Relaxed point defects in TeSe3Cd4 (I-42m)

Each is one defect in a periodic cell, named by the atoms that it adds and removes. Nearby atoms may have rearranged, and its site needn't be the most stable one. Unless it was free, the lattice is the bulk crystal's, which may come from another functional.

One Se vacancy (Cd24Se17Te6, charge +2), relaxed in r2SCAN:
47
Lattice="3.1218 -9.3653 -6.225 3.1218 9.3653 -6.225 9.3653 -3.1218 6.225" pbc="T T T"
Se 6.245 -3.183 -9.347
Se 9.333 -0.055 -9.273
Cd 4.718 -4.795 -7.884
Cd 7.685 -1.593 -7.824
Cd 4.317 1.043 -7.457
Se 6.29 -6.193 -6.255
Se 12.43 -0.04 -6.263
Te 3.189 -3.106 -6.228
Te 9.37 -3.131 -6.221
Te 15.536 -3.133 -6.23
Se 6.273 -0.05 -6.19
Te 9.391 3.08 -6.211
Te 3.131 3.176 -6.24
Se 6.189 6.318 -6.191
Cd 5.17 -8.151 -5.031
Cd 7.807 -4.774 -4.595
Cd 14.001 -4.829 -4.594
Cd 10.93 -1.477 -4.606
Cd 7.699 1.525 -4.594
Cd 4.796 4.719 -4.588
Cd 4.743 -1.476 -4.528
Se 12.429 -3.181 -3.19
Se 9.384 -6.287 -3.117
Se 6.331 -3.08 -3.139
Se 9.355 0.034 -3.135
Se 3.124 0.057 -3.116
Se 6.282 3.149 -3.092
Se 12.452 3.174 -3.064
Se 9.37 6.25 -3.084
Cd 10.879 -10.819 -1.655
Cd 7.86 -7.875 -1.675
Cd 10.834 -4.648 -1.624
Cd 1.633 -1.556 -1.65
Cd 7.934 -1.575 -1.59
Cd 10.814 1.624 -1.629
Cd 4.669 1.651 -1.632
Cd 7.899 4.628 -1.576
Cd 5.039 -4.159 -1.192
Se 9.379 -3.135 -0.003
Te 6.216 -0.023 -0.001
Se 9.374 3.11 0
Cd 10.422 -7.446 1.196
Cd 7.853 -4.568 1.633
Cd 10.85 -1.601 1.585
Cd 7.862 1.613 1.561
Cd 4.635 -1.627 1.678
Se 9.351 0.003 3.074

One Te vacancy (Cd24Se18Te5, charge +2), relaxed in r2SCAN:
47
Lattice="3.1218 -9.3653 -6.225 3.1218 9.3653 -6.225 9.3653 -3.1218 6.225" pbc="T T T"
Se 6.277 -3.13 -9.325
Se 9.389 -0.034 -9.312
Se 6.21 3.143 -9.317
Cd 4.744 -4.723 -7.784
Cd 7.711 -1.467 -7.797
Cd 4.77 1.474 -7.8
Se 6.249 -6.261 -6.24
Te 9.34 -3.121 -6.237
Se 6.252 0.015 -6.196
Se 12.504 -0.035 -6.2
Te 3.125 3.092 -6.225
Te 9.364 3.111 -6.206
Se 6.21 6.243 -6.182
Cd 7.748 -4.738 -4.609
Cd 4.769 -1.484 -4.611
Cd 10.936 -1.512 -4.63
Cd 7.746 1.498 -4.583
Cd 4.726 4.684 -4.613
Cd 5.063 -7.425 -4.261
Cd 13.677 -5.056 -4.294
Se 9.372 -6.264 -3.125
Se 6.218 -3.14 -3.113
Se 12.489 -3.084 -3.117
Se 3.122 0.036 -3.109
Se 9.375 -0.003 -3.113
Se 6.243 3.122 -3.101
Se 12.456 3.109 -3.133
Se 9.361 6.205 -3.132
Cd 10.565 -10.554 -1.962
Cd 1.931 -1.938 -1.94
Cd 7.87 -1.644 -1.657
Cd 7.891 -7.854 -1.568
Cd 4.63 -4.612 -1.56
Cd 10.834 -4.608 -1.63
Cd 4.666 1.609 -1.588
Cd 10.885 1.572 -1.604
Cd 7.827 4.631 -1.599
Te 12.483 -6.202 -0.006
Se 9.36 -3.115 -0.032
Te 6.275 -0.026 -0.01
Se 9.387 3.131 -0.05
Cd 10.877 -7.847 1.563
Cd 7.894 -4.6 1.557
Cd 10.843 -1.652 1.567
Cd 4.639 -1.618 1.574
Cd 7.872 1.636 1.568
Se 9.413 0.021 3.096

One Te vacancy (Cd24Se18Te5, charge -2), relaxed in r2SCAN:
47
Lattice="3.1218 -9.3653 -6.225 3.1218 9.3653 -6.225 9.3653 -3.1218 6.225" pbc="T T T"
Se 6.095 -2.916 -9.583
Cd 4.757 -4.669 -8.018
Cd 7.696 -1.549 -7.943
Cd 4.776 1.535 -7.932
Se 6.21 -6.163 -6.3
Te 9.371 -3.11 -6.25
Se 6.237 -0.012 -6.267
Cd 4.815 -8.338 -5.294
Cd 13.95 -4.158 -5.274
Cd 7.736 1.498 -4.664
Cd 7.742 -4.768 -4.636
Cd 4.718 -1.479 -4.625
Cd 10.984 -1.432 -4.594
Cd 4.672 4.835 -4.633
Se 3.232 -6.426 -3.327
Se 6.226 3.16 -3.176
Se 6.255 -9.386 -3.141
Se 9.385 -6.267 -3.112
Se 6.225 -3.137 -3.115
Se 12.475 -3.117 -3.145
Se 3.118 0.007 -3.091
Se 9.335 0.039 -3.076
Se 9.421 6.216 -3.06
Cd 4.545 -4.745 -1.713
Cd 7.914 -7.95 -1.604
Cd 10.88 -4.602 -1.608
Cd 7.827 -1.629 -1.575
Cd 4.608 1.69 -1.643
Cd 10.901 1.714 -1.618
Cd 7.901 4.554 -1.614
Cd 1.633 -0.995 -0.958
Cd 10.896 -11.481 -0.922
Se 3.11 -3.155 -0.072
Te 12.484 -6.268 -0.002
Te 6.292 -6.238 -0.013
Se 9.357 -3.125 0.024
Te 6.199 0.012 0.032
Te 12.47 -0.029 -0.012
Se 9.453 -9.323 0.095
Se 9.342 3.061 0.072
Cd 4.614 -1.743 1.641
Cd 7.939 -4.678 1.707
Cd 10.816 -1.59 1.691
Cd 7.94 1.472 1.74
Cd 10.875 -7.798 1.806
Se 9.518 -6.048 3.365
Se 9.278 -0.196 3.365

One Te vacancy (Cd24Se18Te5, charge -1, atomic moments summing to 0.5 μB), relaxed in r2SCAN:
47
Lattice="3.1218 -9.3653 -6.225 3.1218 9.3653 -6.225 9.3653 -3.1218 6.225" pbc="T T T"
Se 6.108 -2.927 -9.559
Cd 4.738 -4.684 -7.988
Cd 7.682 -1.522 -7.909
Cd 4.766 1.533 -7.908
Se 6.152 -6.239 -6.29
Te 9.32 -3.131 -6.246
Se 6.206 -0.009 -6.238
Cd 4.634 -8.254 -5.184
Cd 14.116 -4.259 -5.14
Cd 7.728 1.503 -4.657
Cd 7.688 -4.804 -4.637
Cd 4.689 -1.482 -4.585
Cd 10.959 -1.449 -4.627
Cd 4.694 4.835 -4.637
Se 3.218 -6.417 -3.311
Se 6.208 -9.388 -3.187
Se 12.522 -3.103 -3.208
Se 6.221 3.161 -3.159
Se 9.378 -6.265 -3.126
Se 6.221 -3.133 -3.112
Se 9.351 0.041 -3.093
Se 3.068 0 -3.026
Se 9.473 6.22 -3.001
Cd 4.548 -4.706 -1.695
Cd 10.905 -4.596 -1.662
Cd 7.898 -7.954 -1.637
Cd 7.858 -1.634 -1.589
Cd 4.622 1.669 -1.622
Cd 10.893 1.706 -1.619
Cd 7.883 4.573 -1.601
Cd 1.491 -1.107 -1.056
Cd 11.053 -11.402 -1.006
Se 9.462 -9.391 0.039
Te 12.478 -6.252 -0.01
Te 6.288 -6.242 -0.017
Se 3.113 -3.084 -0.037
Se 9.391 -3.133 -0.001
Te 6.248 0.015 0.034
Te 12.473 -0.015 -0.004
Se 9.396 3.132 0.067
Cd 10.869 -7.827 1.744
Cd 7.947 -4.663 1.682
Cd 4.677 -1.709 1.676
Cd 10.828 -1.6 1.677
Cd 7.959 1.525 1.722
Se 9.515 -6.071 3.336
Se 9.283 -0.189 3.337

One interstitial Se atom (Cd24Se19Te6, charge -2), relaxed in r2SCAN:
49
Lattice="3.1218 -9.3653 -6.225 3.1218 9.3653 -6.225 9.3653 -3.1218 6.225" pbc="T T T"
Se 6.255 -3.108 -9.387
Se 9.109 0.005 -9.416
Cd 7.668 -1.458 -7.869
Cd 4.843 1.499 -7.877
Cd 4.873 -4.742 -7.83
Te 9.417 -3.059 -6.322
Te 3.185 3.141 -6.329
Se 6.311 -6.254 -6.217
Se 6.215 -0.013 -6.177
Se 12.572 0 -5.909
Cd 4.686 -7.698 -4.682
Cd 7.827 -4.681 -4.694
Cd 4.753 4.823 -4.71
Cd 13.934 -4.79 -4.645
Cd 4.709 -1.546 -4.629
Cd 11.027 -1.538 -4.551
Cd 7.74 1.494 -4.613
Se 6.238 -3.163 -3.19
Se 3.046 -0.057 -3.213
Se 6.169 3.142 -3.224
Se 9.345 5.874 -3.165
Se 9.382 -9.449 -3.126
Se 9.399 -5.987 -3.105
Se 12.56 -3.144 -3.066
Se 9.381 0.004 -3.129
Se 3.23 -6.202 -3.047
Se 12.521 3.136 -3.026
Cd 4.495 1.656 -1.805
Cd 7.875 -1.679 -1.718
Cd 10.838 -10.911 -1.638
Cd 7.943 -7.949 -1.63
Cd 4.727 -4.603 -1.555
Cd 1.643 -1.59 -1.568
Cd 10.822 1.648 -1.607
Cd 7.833 4.466 -1.609
Cd 10.891 -4.55 -1.55
Te 6.192 0.023 -0.399
Te 6.308 -6.359 -0.053
Te 12.486 -6.299 -0.014
Se 3.198 -3.072 -0.018
Se 9.336 -3.085 0.011
Te 12.423 6.236 -0.026
Se 9.299 3.018 0.07
Cd 10.912 -1.578 1.52
Cd 7.929 -4.739 1.569
Cd 4.719 -1.579 1.614
Cd 7.769 1.498 1.665
Cd 10.919 -7.85 1.772
Se 9.651 0.002 3.118

One interstitial Se atom (Cd24Se19Te6, charge -1, atomic moments summing to 0.7 μB), relaxed in r2SCAN:
49
Lattice="3.1218 -9.3653 -6.225 3.1218 9.3653 -6.225 9.3653 -3.1218 6.225" pbc="T T T"
Se 6.254 -3.12 -9.384
Se 9.08 -0.021 -9.404
Cd 4.831 1.522 -7.882
Cd 4.908 -4.735 -7.784
Cd 7.627 -1.475 -7.834
Te 9.392 -3.076 -6.323
Te 3.17 3.112 -6.287
Te 3.161 -3.126 -6.248
Se 6.194 0.003 -6.181
Se 12.494 -0.001 -6.172
Se 6.314 -6.236 -6.135
Cd 4.646 -7.71 -4.679
Cd 4.748 4.751 -4.65
Cd 13.985 -4.75 -4.648
Cd 7.82 -4.639 -4.631
Cd 4.727 -1.521 -4.588
Cd 11.015 -1.512 -4.64
Cd 7.744 1.482 -4.625
Se 9.373 -9.405 -3.345
Se 6.171 3.067 -3.161
Se 3.152 -6.178 -3.123
Se 9.438 -5.956 -3.07
Se 6.253 -3.114 -3.116
Se 12.562 -3.082 -3.132
Se 3.104 -0.052 -3.109
Se 9.384 -0.019 -3.136
Se 12.522 3.076 -3.101
Se 9.319 5.88 -3.145
Cd 10.826 -10.938 -1.754
Cd 7.861 -7.885 -1.78
Cd 4.675 -4.621 -1.596
Cd 10.949 -4.479 -1.551
Cd 7.957 -1.705 -1.641
Cd 1.611 -1.646 -1.598
Cd 4.519 1.642 -1.64
Cd 10.861 1.607 -1.624
Cd 7.805 4.446 -1.584
Te 6.28 0.01 -0.229
Te 6.266 -6.344 -0.078
Se 3.141 -3.134 -0.02
Se 9.374 3.055 0.035
Se 9.387 -3.104 0.083
Cd 10.876 -7.869 1.574
Cd 7.899 -4.756 1.561
Cd 10.953 -1.601 1.612
Cd 4.577 -1.713 1.679
Cd 7.956 1.669 1.764
Se 9.651 0.009 3.179
Te 9.308 -3.118 6.146

One interstitial Te atom (Cd24Se18Te7, charge -2), loosely relaxed in r2SCAN:
49
Lattice="3.1218 -9.3653 -6.225 3.1218 9.3653 -6.225 9.3653 -3.1218 6.225" pbc="T T T"
Te 6.157 -0.219 -12.264
Se 6.839 -2.938 -9.109
Cd 4.867 1.502 -7.926
Cd 8.117 -1.24 -7.637
Cd 5.212 -4.446 -7.546
Te 3.227 -3.029 -6.162
Se 6.337 0.111 -6.204
Se 6.334 -6.314 -6.112
Te 9.358 -3.088 -5.954
Cd 4.652 -7.775 -4.652
Cd 7.866 1.632 -4.653
Cd 4.728 4.814 -4.721
Cd 4.808 -1.357 -4.582
Cd 14.018 -5.318 -4.461
Cd 11.157 -1.495 -4.523
Cd 7.693 -4.752 -4.435
Se 12.768 -3.186 -3.257
Se 6.025 2.977 -3.282
Se 9.41 -6.286 -3.156
Se 3.066 0.044 -3.182
Se 9.419 0.038 -3.187
Se 6.361 -9.104 -3.078
Se 3.209 -6.151 -3.132
Se 6.206 -3.052 -3.079
Se 8.838 6.15 -3.023
Cd 11.118 -4.706 -1.878
Cd 8.007 -1.647 -1.669
Cd 1.528 -1.534 -1.685
Cd 10.792 1.776 -1.686
Cd 7.312 4.585 -1.687
Cd 4.556 1.542 -1.627
Cd 7.947 -7.706 -1.468
Cd 4.664 -4.575 -1.528
Cd 10.59 -11.244 -1.413
Se 9.599 -3.245 -0.382
Se 9.17 3.328 -0.354
Te 12.575 0.065 -0.255
Se 3.091 -3.017 -0.084
Te 6.212 -0.089 -0.117
Se 9.442 -9.326 0.038
Te 6.406 -5.995 0.139
Cd 7.746 1.718 1.31
Cd 10.946 -1.57 1.375
Cd 10.916 -7.765 1.631
Cd 4.525 -1.533 1.632
Cd 7.997 -4.083 1.757
Se 8.616 -1.631 2.527
Te 10.189 1.374 2.521
Se 9.322 -6.139 3.001

Cd in place of one Se atom (Cd25Se17Te6, charge +2), relaxed in r2SCAN:
48
Lattice="3.1218 -9.3653 -6.225 3.1218 9.3653 -6.225 9.3653 -3.1218 6.225" pbc="T T T"
Cd 5.412 2.229 -10.253
Se 6.239 -3.165 -9.333
Se 9.333 -0.057 -9.263
Cd 4.717 -4.784 -7.873
Cd 7.675 -1.57 -7.798
Cd 4.518 1.3 -7.627
Se 12.436 -0.033 -6.26
Se 6.266 -6.204 -6.242
Te 3.173 -3.131 -6.208
Te 9.35 -3.139 -6.225
Se 6.252 -0.007 -6.209
Te 9.383 3.08 -6.207
Te 3.117 3.177 -6.217
Se 6.197 6.3 -6.179
Cd 5.085 -8.059 -4.911
Cd 7.781 -4.772 -4.592
Cd 13.969 -4.841 -4.586
Cd 4.727 -1.452 -4.575
Cd 10.925 -1.51 -4.615
Cd 7.701 1.513 -4.584
Cd 4.777 4.721 -4.572
Se 6.309 -3.062 -3.156
Se 9.384 -6.276 -3.125
Se 12.432 -3.184 -3.14
Se 9.374 0.031 -3.136
Se 3.123 0.057 -3.114
Se 6.262 3.135 -3.088
Se 12.459 3.159 -3.056
Se 9.361 6.228 -3.114
Cd 10.843 -10.827 -1.696
Cd 7.858 -7.846 -1.676
Cd 1.687 -1.611 -1.678
Cd 10.818 -4.675 -1.571
Cd 7.925 -1.573 -1.613
Cd 4.653 1.642 -1.609
Cd 10.817 1.626 -1.607
Cd 7.879 4.63 -1.592
Cd 5.026 -4.181 -1.223
Se 9.363 -3.123 -0.005
Te 6.224 -0.022 -0.004
Se 9.353 3.117 -0.006
Te 12.417 6.205 -0.037
Cd 10.617 -7.625 1.423
Cd 7.876 -4.597 1.618
Cd 10.852 -1.615 1.582
Cd 7.864 1.609 1.567
Cd 4.63 -1.611 1.664
Se 9.356 0.001 3.078

Cd in place of one Se atom (Cd25Se17Te6, charge +4), relaxed in r2SCAN:
48
Lattice="3.1218 -9.3653 -6.225 3.1218 9.3653 -6.225 9.3653 -3.1218 6.225" pbc="T T T"
Se 6.299 -3.204 -9.273
Se 9.362 -0.076 -9.223
Cd 4.753 -4.791 -7.812
Cd 7.694 -1.58 -7.773
Cd 4.337 1.033 -7.358
Se 6.313 -6.181 -6.204
Te 9.379 -3.165 -6.234
Te 3.239 -3.064 -6.19
Se 6.314 -0.04 -6.154
Se 12.416 0.016 -6.22
Te 3.179 3.209 -6.24
Te 9.462 3.098 -6.114
Se 6.227 6.329 -6.133
Cd 5.279 -8.176 -5.009
Cd 13.773 -1.751 -4.875
Cd 14.061 -5.003 -4.568
Cd 7.799 -4.729 -4.559
Cd 10.64 -1.415 -4.574
Cd 7.683 1.568 -4.577
Cd 4.812 4.724 -4.565
Cd 4.794 -1.429 -4.476
Se 12.442 -3.182 -3.155
Se 9.449 -6.251 -3.149
Se 6.318 -3.085 -3.096
Se 3.178 0.13 -3.092
Se 6.3 3.187 -3.075
Se 9.374 6.255 -3.069
Se 9.295 0.121 -3.037
Se 12.452 3.237 -3.02
Cd 10.902 -10.779 -1.827
Cd 7.729 -7.663 -1.823
Cd 1.91 -1.734 -1.821
Cd 7.886 -1.563 -1.57
Cd 10.859 1.645 -1.592
Cd 4.723 1.711 -1.585
Cd 7.927 4.621 -1.578
Cd 10.722 -4.736 -1.452
Cd 5.075 -4.179 -1.125
Se 9.407 -3.043 0.016
Te 6.224 0.005 0.028
Se 9.388 3.123 0
Cd 10.435 -7.334 1.229
Cd 7.907 1.6 1.544
Cd 7.917 -4.477 1.649
Cd 10.914 -1.551 1.598
Cd 4.679 -1.59 1.695
Se 9.422 0.062 3.079
Te 9.389 -3.186 6.163

Cd in place of one Se atom (Cd25Se17Te6, charge -2), loosely relaxed in r2SCAN:
48
Lattice="3.1218 -9.3653 -6.225 3.1218 9.3653 -6.225 9.3653 -3.1218 6.225" pbc="T T T"
Te 6.268 0.015 -12.4
Se 6.155 -3.141 -9.276
Se 9.648 -0.269 -9.179
Cd 4.452 1.801 -8.382
Cd 7.642 -1.416 -7.84
Cd 4.679 -4.768 -7.713
Se 6.072 0.224 -6.476
Se 6.35 -6.336 -6.32
Te 9.275 -3.121 -6.242
Se 6.174 6.394 -6.082
Te 3.016 -3.343 -5.965
Cd 4.799 -1.451 -4.854
Cd 7.749 1.541 -4.84
Cd 10.991 -1.515 -4.685
Cd 5.144 -8.039 -4.572
Cd 7.701 -4.808 -4.592
Cd 13.962 -4.741 -4.614
Cd 4.67 4.774 -4.612
Se 6.379 -2.921 -3.236
Se 3.164 -0.055 -3.171
Se 9.4 0.113 -3.237
Se 6.283 3.133 -3.213
Se 9.306 -6.31 -3.061
Se 12.286 -3.287 -3.125
Se 12.388 3.204 -3.081
Cd 3.771 -6.486 -3.001
Se 9.512 6.171 -3.02
Cd 4.231 -4.05 -2.014
Cd 8.029 -1.564 -1.69
Cd 4.701 1.592 -1.732
Cd 1.576 -1.581 -1.624
Cd 10.801 1.696 -1.576
Cd 7.812 4.655 -1.633
Cd 10.826 -10.789 -1.469
Cd 10.88 -4.836 -1.468
Cd 7.853 -7.892 -1.421
Te 6.069 -6.048 -0.245
Se 9.382 -3.149 -0.015
Te 6.301 -0.043 -0.049
Te 12.395 -0.003 0.021
Se 9.268 3.147 0.031
Se 9.466 -9.258 0.196
Cd 7.79 -4.697 1.479
Cd 4.83 -1.754 1.647
Cd 10.83 -1.656 1.654
Cd 7.822 1.606 1.651
Cd 10.883 -8.18 2.484
Se 9.332 -0.016 3.153

Cd in place of one Se atom (Cd25Se17Te6, charge +3, atomic moments summing to 0.5 μB), relaxed in r2SCAN:
48
Lattice="3.1218 -9.3653 -6.225 3.1218 9.3653 -6.225 9.3653 -3.1218 6.225" pbc="T T T"
Se 6.255 -3.182 -9.318
Se 9.353 -0.06 -9.239
Cd 4.729 -4.787 -7.849
Cd 7.674 -1.574 -7.799
Cd 4.441 1.185 -7.519
Se 6.288 -6.186 -6.222
Te 9.337 -3.174 -6.247
Te 3.204 -3.105 -6.195
Te 15.538 -3.131 -6.234
Se 12.431 -0.053 -6.239
Se 6.273 -0.027 -6.187
Te 9.411 3.091 -6.173
Te 3.149 3.198 -6.232
Se 6.205 6.319 -6.157
Cd 5.195 -8.124 -4.972
Cd 13.996 -4.926 -4.596
Cd 7.785 -4.759 -4.555
Cd 10.78 -1.496 -4.621
Cd 7.694 1.534 -4.586
Cd 4.797 4.723 -4.567
Cd 4.75 -1.442 -4.52
Cd 14.242 -1.239 -4.365
Se 12.453 -3.161 -3.202
Se 9.428 -6.258 -3.12
Se 6.321 -3.059 -3.122
Se 3.148 0.097 -3.09
Se 9.349 0.064 -3.109
Se 6.283 3.155 -3.087
Se 9.373 6.225 -3.114
Se 12.468 3.194 -3.035
Cd 10.852 -10.816 -1.765
Cd 7.829 -7.779 -1.715
Cd 1.764 -1.629 -1.709
Cd 7.922 -1.556 -1.587
Cd 10.839 1.632 -1.612
Cd 4.693 1.683 -1.591
Cd 7.906 4.626 -1.591
Cd 10.81 -4.678 -1.527
Cd 5.052 -4.165 -1.175
Se 9.399 -3.082 0.001
Te 6.226 -0.01 0.015
Se 9.36 3.103 -0.013
Cd 10.559 -7.533 1.358
Cd 7.915 -4.557 1.617
Cd 10.89 -1.584 1.593
Cd 7.881 1.601 1.567
Cd 4.65 -1.604 1.679
Se 9.384 0.02 3.082

Cd in place of one Se atom (Cd25Se17Te6, charge -1, atomic moments summing to 0.5 μB), relaxed in r2SCAN:
48
Lattice="3.1218 -9.3653 -6.225 3.1218 9.3653 -6.225 9.3653 -3.1218 6.225" pbc="T T T"
Se 6.16 -3.132 -9.305
Se 9.458 -0.145 -9.294
Cd 4.391 1.893 -8.331
Cd 7.583 -1.396 -7.843
Cd 4.673 -4.724 -7.728
Se 6.02 0.242 -6.482
Se 6.387 -6.256 -6.356
Te 9.254 -3.098 -6.306
Te 3.175 -9.374 -6.183
Se 12.431 -0.06 -6.234
Se 6.281 6.262 -6.16
Te 2.989 -3.414 -5.901
Cd 4.732 -1.454 -4.833
Cd 7.686 1.461 -4.788
Cd 5.057 -7.839 -4.679
Cd 7.741 -4.759 -4.61
Cd 13.956 -4.722 -4.611
Cd 10.931 -1.597 -4.649
Cd 4.704 4.781 -4.604
Cd 13.58 0.968 -4.047
Cd 3.597 -6.167 -3.161
Se 6.399 -2.899 -3.234
Se 9.406 0.088 -3.205
Se 6.288 3.129 -3.21
Se 9.339 -6.261 -3.077
Se 12.321 -3.274 -3.077
Se 3.162 -0.036 -3.147
Se 9.446 6.204 -3.067
Se 12.473 3.159 -3.006
Cd 4.72 1.594 -1.722
Cd 10.895 -10.873 -1.553
Cd 7.839 -7.893 -1.593
Cd 4.834 -4.339 -1.63
Cd 1.689 -1.624 -1.573
Cd 8.032 -1.558 -1.636
Cd 10.782 1.704 -1.552
Cd 7.816 4.651 -1.641
Cd 10.907 -4.844 -1.418
Te 6.286 -6.192 0.003
Se 9.41 -3.145 0.011
Te 6.286 -0.033 -0.024
Se 9.266 3.178 0.032
Te 12.389 0.037 0.056
Cd 7.93 -4.643 1.635
Cd 4.726 -1.689 1.644
Cd 7.829 1.619 1.636
Cd 10.841 -1.637 1.675
Se 9.342 0.013 3.147

Cd in place of one Te atom (Cd25Se18Te5, charge +4), relaxed in r2SCAN:
48
Lattice="3.1218 -9.3653 -6.225 3.1218 9.3653 -6.225 9.3653 -3.1218 6.225" pbc="T T T"
Se 6.295 -3.122 -9.256
Se 9.42 0 -9.235
Se 6.233 3.158 -9.221
Cd 7.718 -1.442 -7.766
Cd 4.792 1.45 -7.761
Cd 4.77 -4.663 -7.67
Se 6.234 -6.268 -6.182
Te 9.317 -3.074 -6.166
Te 3.131 -2.992 -6.169
Se 6.276 0.025 -6.165
Se 12.501 -0.026 -6.195
Te 3.204 3.088 -6.161
Te 9.35 3.107 -6.209
Se 6.223 6.246 -6.142
Cd 7.704 -4.715 -4.596
Cd 10.998 -1.533 -4.608
Cd 7.747 1.515 -4.579
Cd 4.719 4.739 -4.551
Cd 4.801 -1.416 -4.548
Cd 5.07 -7.408 -4.184
Cd 13.694 -5.083 -4.199
Se 9.38 -0.015 -3.172
Se 9.371 -6.172 -3.084
Se 6.22 -3.108 -3.087
Se 12.538 -3.07 -3.107
Se 3.148 0.084 -3.057
Se 6.216 3.101 -3.118
Cd 10.6 -10.475 -1.959
Cd 2.031 -1.926 -1.933
Cd 10.774 4.523 -1.757
Cd 7.909 -1.644 -1.698
Cd 10.881 -4.558 -1.618
Cd 10.906 1.336 -1.586
Cd 7.596 4.652 -1.58
Cd 7.937 -7.795 -1.547
Cd 4.667 -4.558 -1.531
Cd 4.67 1.647 -1.525
Se 9.46 -2.997 -0.052
Te 6.373 0.019 -0.022
Se 9.393 3.128 -0.042
Cd 7.948 -4.56 1.297
Cd 11.115 -8.04 1.42
Cd 4.473 -1.35 1.401
Cd 10.885 -1.595 1.641
Cd 7.774 1.59 1.766
Se 9.365 -6.217 3.09
Se 6.282 -3.129 3.081
Se 9.469 0.09 3.153

Cd in place of one Te atom (Cd25Se18Te5, charge -2), relaxed in r2SCAN:
48
Lattice="3.1218 -9.3653 -6.225 3.1218 9.3653 -6.225 9.3653 -3.1218 6.225" pbc="T T T"
Cd 6.252 -0.005 -12.006
Se 6.223 -3.194 -9.238
Se 9.484 -0.033 -9.175
Cd 7.765 -1.552 -7.818
Cd 4.758 1.5 -7.84
Cd 4.771 -4.832 -7.75
Se 6.31 -6.266 -6.151
Te 3.108 -3.164 -6.187
Te 9.399 -3.139 -6.155
Se 6.266 -0.009 -6.233
Cd 11.123 -1.487 -4.65
Cd 7.764 1.543 -4.657
Cd 4.753 4.895 -4.673
Cd 4.773 -1.515 -4.638
Cd 4.824 -7.807 -4.496
Cd 7.757 -4.762 -4.542
Cd 13.933 -4.705 -4.524
Se 9.395 0.007 -3.186
Se 3.186 0.074 -3.209
Se 6.239 3.19 -3.197
Se 9.25 6.22 -3.241
Se 6.225 -3.119 -3.067
Se 9.371 -6.289 -3.033
Se 3.178 -6.199 -3.012
Se 12.372 -3.12 -2.952
Cd 1.053 -1.009 -1.965
Cd 4.633 1.705 -1.654
Cd 7.883 -1.577 -1.643
Cd 10.817 1.678 -1.646
Cd 7.87 4.619 -1.614
Cd 8.111 -8.075 -1.458
Cd 10.78 -4.626 -1.486
Cd 4.44 -4.414 -1.497
Te 6.216 -6.286 -0.184
Se 2.798 -2.806 -0.155
Se 9.714 -9.687 -0.078
Te 12.513 0.085 -0.054
Te 6.201 0.005 -0.032
Se 9.324 3.11 0.004
Se 9.282 -3.08 0.064
Cd 7.73 -4.704 1.54
Cd 4.465 -1.613 1.522
Cd 10.9 -1.532 1.548
Cd 10.869 -8.002 1.619
Cd 7.835 1.624 1.593
Se 9.323 -6.284 2.995
Se 9.374 0.029 3.094
Cd 8.258 -2.13 4.285

Cd in place of one Te atom (Cd25Se18Te5, charge -4), relaxed in r2SCAN:
48
Lattice="3.1218 -9.3653 -6.225 3.1218 9.3653 -6.225 9.3653 -3.1218 6.225" pbc="T T T"
Se 9.373 -0.079 -9.363
Se 6.219 3.038 -9.423
Se 6.253 -3.24 -9.216
Cd 4.772 -4.961 -7.803
Cd 7.846 -1.611 -7.828
Cd 4.7 1.556 -7.821
Se 6.321 0.008 -6.31
Te 9.345 3.109 -6.25
Se 6.294 6.076 -6.273
Se 12.301 0.068 -6.201
Se 5.959 -6.614 -6.09
Te 9.347 -3.239 -6.113
Cd 4.81 -1.532 -4.763
Cd 7.554 -4.978 -4.717
Cd 4.193 -8.444 -4.606
Cd 7.716 1.504 -4.586
Cd 4.773 4.753 -4.557
Cd 10.938 -1.482 -4.542
Cd 14.53 -4.199 -4.358
Se 3.262 0.01 -3.294
Se 9.358 -6.274 -3.185
Se 6.235 -3.173 -3.187
Se 12.389 -3.099 -3.009
Se 9.335 0.048 -3.033
Se 6.258 3.123 -3.036
Cd 7.811 -7.864 -1.701
Cd 4.596 -4.718 -1.731
Cd 10.773 -10.754 -1.582
Cd 10.793 -4.67 -1.592
Cd 7.796 -1.643 -1.625
Cd 4.523 1.644 -1.601
Cd 10.856 1.775 -1.583
Cd 7.969 4.66 -1.596
Cd 1.789 -1.5 -1.517
Te 12.481 -6.332 -0.048
Se 9.296 -3.144 0.006
Te 12.439 0.04 0.038
Te 6.271 0.082 -0.007
Se 9.657 3.473 0.072
Cd 8.05 1.862 1.425
Cd 4.571 -1.645 1.475
Cd 10.791 -7.919 1.606
Cd 10.801 -1.637 1.641
Cd 7.838 -4.651 1.671
Se 6.151 -3.092 2.989
Se 9.292 0.1 2.981
Se 9.406 -6.249 3.08
Cd 9.157 -3.246 5.645

Cd in place of one Te atom (Cd25Se18Te5, charge +3, atomic moments summing to 0.5 μB), relaxed in r2SCAN:
48
Lattice="3.1218 -9.3653 -6.225 3.1218 9.3653 -6.225 9.3653 -3.1218 6.225" pbc="T T T"
Se 6.28 -3.115 -9.302
Se 9.401 -0.015 -9.275
Se 6.216 3.155 -9.27
Cd 7.718 -1.46 -7.776
Cd 4.782 1.469 -7.775
Cd 4.75 -4.688 -7.742
Te 9.346 3.083 -6.256
Se 6.241 -6.248 -6.209
Te 9.347 -3.111 -6.216
Te 3.121 -3.043 -6.193
Se 6.249 0.007 -6.18
Se 12.525 -0.032 -6.191
Te 3.145 3.104 -6.212
Se 6.214 6.265 -6.157
Cd 7.738 -4.723 -4.6
Cd 4.774 -1.464 -4.564
Cd 10.971 -1.518 -4.628
Cd 7.741 1.504 -4.599
Cd 4.712 4.72 -4.593
Cd 13.76 -4.98 -4.306
Cd 5.059 -7.417 -4.233
Se 9.357 -0.026 -3.156
Se 9.389 -6.213 -3.106
Se 6.225 -3.127 -3.094
Se 12.516 -3.068 -3.116
Se 3.127 0.062 -3.081
Se 6.205 3.095 -3.13
Se 12.425 3.164 -3.108
Se 9.386 6.191 -3.132
Cd 10.712 -10.636 -1.827
Cd 1.894 -1.821 -1.834
Cd 7.883 -1.648 -1.658
Cd 7.947 -7.85 -1.578
Cd 4.627 -4.568 -1.553
Cd 10.873 -4.58 -1.622
Cd 10.87 1.453 -1.632
Cd 7.703 4.619 -1.634
Cd 4.653 1.627 -1.548
Cd 11.196 4.977 -1.304
Se 9.412 3.157 -0.086
Se 9.403 -3.074 -0.033
Te 6.334 0.017 -0.006
Cd 7.877 -4.605 1.406
Cd 10.969 -7.904 1.533
Cd 4.589 -1.492 1.52
Cd 10.866 -1.62 1.595
Cd 7.853 1.619 1.684
Se 9.441 0.035 3.136
